Relaxed structures from a DFT study of chd adsorbed on Cu(111)

They can include metastable forms and reference structures, such as a clean host or a free molecule. Learned potentials proposed many of the starting structures, and made any amorphous part.

A slab (C6Cu64H8), relaxed in rev-vdW-DF2 with the first 32 atoms held:
78
Lattice="10.2041 0 0 -5.102 8.837 0 0 0 22.5" pbc="T T F"
Cu 1.276 0.736 6
Cu 3.826 0.736 6
Cu 6.378 0.736 6
Cu 8.929 0.736 6
Cu 0 2.946 6
Cu 2.551 2.946 6
Cu 5.102 2.946 6
Cu 7.653 2.946 6
Cu -1.276 5.155 6
Cu 1.275 5.155 6
Cu 3.826 5.155 6
Cu 6.378 5.155 6
Cu -2.551 7.364 6
Cu 0 7.364 6
Cu 2.551 7.364 6
Cu 5.102 7.364 6
Cu 0 0 8.083
Cu 2.551 0 8.083
Cu 5.102 0 8.083
Cu 7.653 0 8.083
Cu -1.276 2.209 8.083
Cu 1.275 2.209 8.083
Cu 3.826 2.209 8.083
Cu 6.378 2.209 8.083
Cu -2.551 4.418 8.083
Cu 0 4.418 8.083
Cu 2.551 4.418 8.083
Cu 5.102 4.418 8.083
Cu -3.827 6.628 8.083
Cu -1.276 6.628 8.083
Cu 1.276 6.628 8.083
Cu 3.826 6.628 8.083
Cu -0.033 1.494 10.142
Cu 7.619 1.492 10.135
Cu -1.309 3.707 10.132
Cu 1.239 3.706 10.132
Cu -2.584 5.909 10.142
Cu -0.037 5.912 10.139
Cu 2.517 5.908 10.141
Cu 5.068 5.91 10.144
Cu -3.862 8.117 10.147
Cu 1.24 8.119 10.138
Cu 3.792 8.119 10.148
Cu 2.522 1.488 10.153
Cu 5.058 1.513 10.193
Cu 3.814 3.692 10.181
Cu 6.324 3.691 10.177
Cu -1.31 8.123 10.151
Cu 3.769 0.736 12.231
Cu 6.355 0.746 12.169
Cu 1.222 0.752 12.198
Cu 8.893 0.759 12.207
Cu -0.046 2.972 12.2
Cu 2.478 2.981 12.163
Cu 7.644 2.973 12.167
Cu -1.317 5.182 12.208
Cu 1.227 5.189 12.197
Cu 3.781 5.198 12.194
Cu 6.341 5.195 12.19
Cu -2.599 7.382 12.21
Cu -0.038 7.38 12.199
Cu 2.51 7.387 12.212
Cu 5.056 7.392 12.216
Cu 5.054 2.981 12.425
H 2.151 2.928 14.261
H 6.451 1.825 14.464
C 5.406 2.115 14.616
C 5.075 3.452 14.71
H 5.874 4.2 14.675
H 4.794 0.045 15.017
C 4.446 1.08 14.985
H 3.423 4.827 14.995
C 2.676 2.802 15.25
C 3.174 1.396 15.324
C 3.782 3.855 15.369
H 2.468 0.605 15.591
H 1.882 2.984 15.991
H 4.026 4.012 16.44

A slab (C6Cu64H8), relaxed in rev-vdW-DF2 with the first 32 atoms held:
78
Lattice="10.2041 0 0 -5.102 8.837 0 0 0 22.5" pbc="T T F"
Cu 1.276 0.736 6
Cu 3.826 0.736 6
Cu 6.378 0.736 6
Cu 8.929 0.736 6
Cu 0 2.946 6
Cu 2.551 2.946 6
Cu 5.102 2.946 6
Cu 7.653 2.946 6
Cu -1.276 5.155 6
Cu 1.275 5.155 6
Cu 3.826 5.155 6
Cu 6.378 5.155 6
Cu -2.551 7.364 6
Cu 0 7.364 6
Cu 2.551 7.364 6
Cu 5.102 7.364 6
Cu 0 0 8.083
Cu 2.551 0 8.083
Cu 5.102 0 8.083
Cu 7.653 0 8.083
Cu -1.276 2.209 8.083
Cu 1.275 2.209 8.083
Cu 3.826 2.209 8.083
Cu 6.378 2.209 8.083
Cu -2.551 4.418 8.083
Cu 0 4.418 8.083
Cu 2.551 4.418 8.083
Cu 5.102 4.418 8.083
Cu -3.827 6.628 8.083
Cu -1.276 6.628 8.083
Cu 1.276 6.628 8.083
Cu 3.826 6.628 8.083
Cu 2.518 1.498 10.139
Cu -1.306 3.702 10.136
Cu 1.244 3.701 10.139
Cu 3.792 3.7 10.141
Cu 6.34 3.704 10.136
Cu -2.587 5.912 10.146
Cu -0.03 5.908 10.134
Cu 2.516 5.91 10.137
Cu 5.064 5.912 10.14
Cu -3.86 8.123 10.145
Cu -1.312 8.125 10.139
Cu -0.041 1.49 10.151
Cu 5.09 1.483 10.184
Cu 7.603 1.478 10.203
Cu 1.237 8.143 10.171
Cu 3.793 8.129 10.15
Cu 1.243 0.764 12.209
Cu 3.764 0.76 12.19
Cu 8.918 0.76 12.239
Cu -0.032 2.977 12.19
Cu 2.509 2.975 12.208
Cu 5.054 2.991 12.194
Cu 7.611 3.011 12.164
Cu -1.317 5.187 12.201
Cu 1.233 5.177 12.201
Cu 3.783 5.181 12.211
Cu 6.329 5.196 12.204
Cu -2.598 7.392 12.216
Cu -0.068 7.369 12.163
Cu 2.514 7.372 12.164
Cu 5.07 7.383 12.199
Cu 6.326 0.779 12.425
H 7.891 3.243 14.255
H 1.488 7.809 14.457
C 6.888 0.017 14.596
H 4.866 0.704 14.679
C 5.92 0.998 14.697
C 8.277 0.299 14.945
H 5.612 3.125 14.987
H 3.879 8.3 14.968
C 7.732 2.708 15.233
C 8.675 1.55 15.278
C 6.257 2.311 15.356
H -0.483 1.74 15.532
H 7.995 3.464 15.989
H 6 2.181 16.428

A slab (C6Cu64H8), relaxed in rev-vdW-DF2 with the first 32 atoms held:
78
Lattice="10.2041 0 0 -5.102 8.837 0 0 0 22.5" pbc="T T F"
Cu 1.276 0.736 6
Cu 3.826 0.736 6
Cu 6.378 0.736 6
Cu 8.929 0.736 6
Cu 0 2.946 6
Cu 2.551 2.946 6
Cu 5.102 2.946 6
Cu 7.653 2.946 6
Cu -1.276 5.155 6
Cu 1.275 5.155 6
Cu 3.826 5.155 6
Cu 6.378 5.155 6
Cu -2.551 7.364 6
Cu 0 7.364 6
Cu 2.551 7.364 6
Cu 5.102 7.364 6
Cu 0 0 8.083
Cu 2.551 0 8.083
Cu 5.102 0 8.083
Cu 7.653 0 8.083
Cu -1.276 2.209 8.083
Cu 1.275 2.209 8.083
Cu 3.826 2.209 8.083
Cu 6.378 2.209 8.083
Cu -2.551 4.418 8.083
Cu 0 4.418 8.083
Cu 2.551 4.418 8.083
Cu 5.102 4.418 8.083
Cu -3.827 6.628 8.083
Cu -1.276 6.628 8.083
Cu 1.276 6.628 8.083
Cu 3.826 6.628 8.083
Cu -0.031 1.494 10.144
Cu 2.518 1.492 10.139
Cu 5.064 1.49 10.133
Cu 7.619 1.494 10.146
Cu -1.309 3.705 10.147
Cu 6.346 3.705 10.138
Cu -2.587 5.916 10.139
Cu -3.86 8.12 10.142
Cu -1.314 8.12 10.139
Cu 1.239 8.12 10.135
Cu 3.796 8.123 10.136
Cu 1.241 3.71 10.152
Cu 3.793 3.723 10.171
Cu -0.029 5.911 10.15
Cu 2.531 5.895 10.201
Cu 5.044 5.9 10.182
Cu 1.233 0.761 12.211
Cu 3.784 0.759 12.203
Cu 6.333 0.767 12.202
Cu 8.891 0.776 12.203
Cu 5.086 2.946 12.165
Cu -0.052 2.968 12.203
Cu 2.5 2.954 12.169
Cu 7.615 2.972 12.213
Cu -1.33 5.183 12.209
Cu 1.201 5.182 12.235
Cu 6.35 5.179 12.19
Cu -2.594 7.392 12.209
Cu -0.052 7.397 12.192
Cu 2.509 7.429 12.165
Cu 5.066 7.404 12.189
Cu 3.793 5.187 12.422
H 2.422 7.71 14.261
H 3.336 3.365 14.453
C 3.136 4.431 14.608
H 5.212 4.93 14.67
C 4.19 5.319 14.7
H 1.009 4.061 15.012
C 1.783 4.831 14.979
H 4.689 7.41 14.98
C 2.545 7.181 15.248
C 1.504 6.112 15.323
C 3.98 6.657 15.361
H 0.484 6.394 15.594
H 2.358 7.972 15.992
H 4.235 6.509 16.43

A slab (C6Cu64H8), relaxed in rev-vdW-DF2 with the first 32 atoms held:
78
Lattice="10.2041 0 0 -5.102 8.837 0 0 0 22.5" pbc="T T F"
Cu 1.276 0.736 6
Cu 3.826 0.736 6
Cu 6.378 0.736 6
Cu 8.929 0.736 6
Cu 0 2.946 6
Cu 2.551 2.946 6
Cu 5.102 2.946 6
Cu 7.653 2.946 6
Cu -1.276 5.155 6
Cu 1.275 5.155 6
Cu 3.826 5.155 6
Cu 6.378 5.155 6
Cu -2.551 7.364 6
Cu 0 7.364 6
Cu 2.551 7.364 6
Cu 5.102 7.364 6
Cu 0 0 8.083
Cu 2.551 0 8.083
Cu 5.102 0 8.083
Cu 7.653 0 8.083
Cu -1.276 2.209 8.083
Cu 1.275 2.209 8.083
Cu 3.826 2.209 8.083
Cu 6.378 2.209 8.083
Cu -2.551 4.418 8.083
Cu 0 4.418 8.083
Cu 2.551 4.418 8.083
Cu 5.102 4.418 8.083
Cu -3.827 6.628 8.083
Cu -1.276 6.628 8.083
Cu 1.276 6.628 8.083
Cu 3.826 6.628 8.083
Cu -0.033 1.49 10.137
Cu 5.066 1.49 10.145
Cu 7.617 1.494 10.146
Cu -1.314 3.704 10.135
Cu 6.34 3.705 10.141
Cu -2.584 5.913 10.141
Cu 5.068 5.912 10.138
Cu -3.858 8.119 10.139
Cu -1.314 8.117 10.139
Cu 1.236 8.121 10.138
Cu 3.797 8.119 10.134
Cu 2.515 1.498 10.15
Cu 1.246 3.723 10.201
Cu 3.784 3.697 10.151
Cu -0.015 5.897 10.184
Cu 2.496 5.904 10.171
Cu 1.232 0.749 12.193
Cu 3.786 0.75 12.208
Cu 6.33 0.765 12.215
Cu 8.88 0.757 12.201
Cu 2.522 2.942 12.236
Cu -0.079 2.951 12.164
Cu 5.068 2.964 12.2
Cu 7.593 2.969 12.204
Cu -1.338 5.177 12.193
Cu 3.801 5.182 12.167
Cu 6.334 5.18 12.211
Cu -2.597 7.387 12.209
Cu -0.05 7.405 12.191
Cu 2.514 7.423 12.163
Cu 5.061 7.39 12.202
Cu 1.218 5.179 12.421
H -0.256 2.704 14.265
H 3.023 5.708 14.444
C 2.208 4.992 14.596
C 0.907 5.446 14.693
H 0.721 6.524 14.668
H 3.611 3.348 14.992
C 2.554 3.622 14.963
H -1.145 4.811 14.987
C 0.145 3.08 15.247
C 1.596 2.73 15.31
C -0.133 4.583 15.36
H 1.874 1.708 15.579
H -0.434 2.52 15.998
H -0.129 4.878 16.43
